Relaxed crystal structures

Pd2SnTe (P-6m2), relaxed in r2SCAN+rVV10:
{"group": "P-6m2", "cell": {"a": 4.09, "c": 5.694}, "sites": [["Pd", "2g", 0, 0, 0.2434], ["Sn", "1c", "1/3", "2/3", 0], ["Te", "1f", "2/3", "1/3", 0.5]]}

Pd2BiPo (P-6m2), relaxed in r2SCAN+rVV10:
{"group": "P-6m2", "cell": {"a": 4.295, "c": 5.694}, "sites": [["Pd", "2g", 0, 0, 0.2465], ["Bi", "1c", "1/3", "2/3", 0], ["Po", "1f", "2/3", "1/3", 0.5]]}

Pd2BiSe (P-6m2), relaxed in r2SCAN+rVV10:
{"group": "P-6m2", "cell": {"a": 4.088, "c": 5.628}, "sites": [["Pd", "2g", 0, 0, 0.255], ["Bi", "1c", "1/3", "2/3", 0], ["Se", "1f", "2/3", "1/3", 0.5]]}

CoSb (P63/mmc), relaxed in r2SCAN+rVV10:
{"group": "P6_3/mmc", "cell": {"a": 3.852, "c": 5.14}, "sites": [["Co", "2a", 0, 0, 0], ["Sb", "2c", "1/3", "2/3", 0.25]]}

Co2SbSe (P-6m2), relaxed in r2SCAN+rVV10:
{"group": "P-6m2", "cell": {"a": 3.925, "c": 4.982}, "sites": [["Co", "2g", 0, 0, 0.2495], ["Sb", "1c", "1/3", "2/3", 0], ["Se", "1f", "2/3", "1/3", 0.5]]}

Pd2SbPo (P-6m2), relaxed in r2SCAN+rVV10:
{"group": "P-6m2", "cell": {"a": 4.195, "c": 5.737}, "sites": [["Pd", "2g", 0, 0, 0.2383], ["Sb", "1c", "1/3", "2/3", 0], ["Po", "1f", "2/3", "1/3", 0.5]]}

Pd2BiSb (P-6m2), relaxed in r2SCAN+rVV10:
{"group": "P-6m2", "cell": {"a": 4.162, "c": 5.69}, "sites": [["Pd", "2g", 0, 0, 0.2567], ["Bi", "1c", "1/3", "2/3", 0], ["Sb", "1f", "2/3", "1/3", 0.5]]}
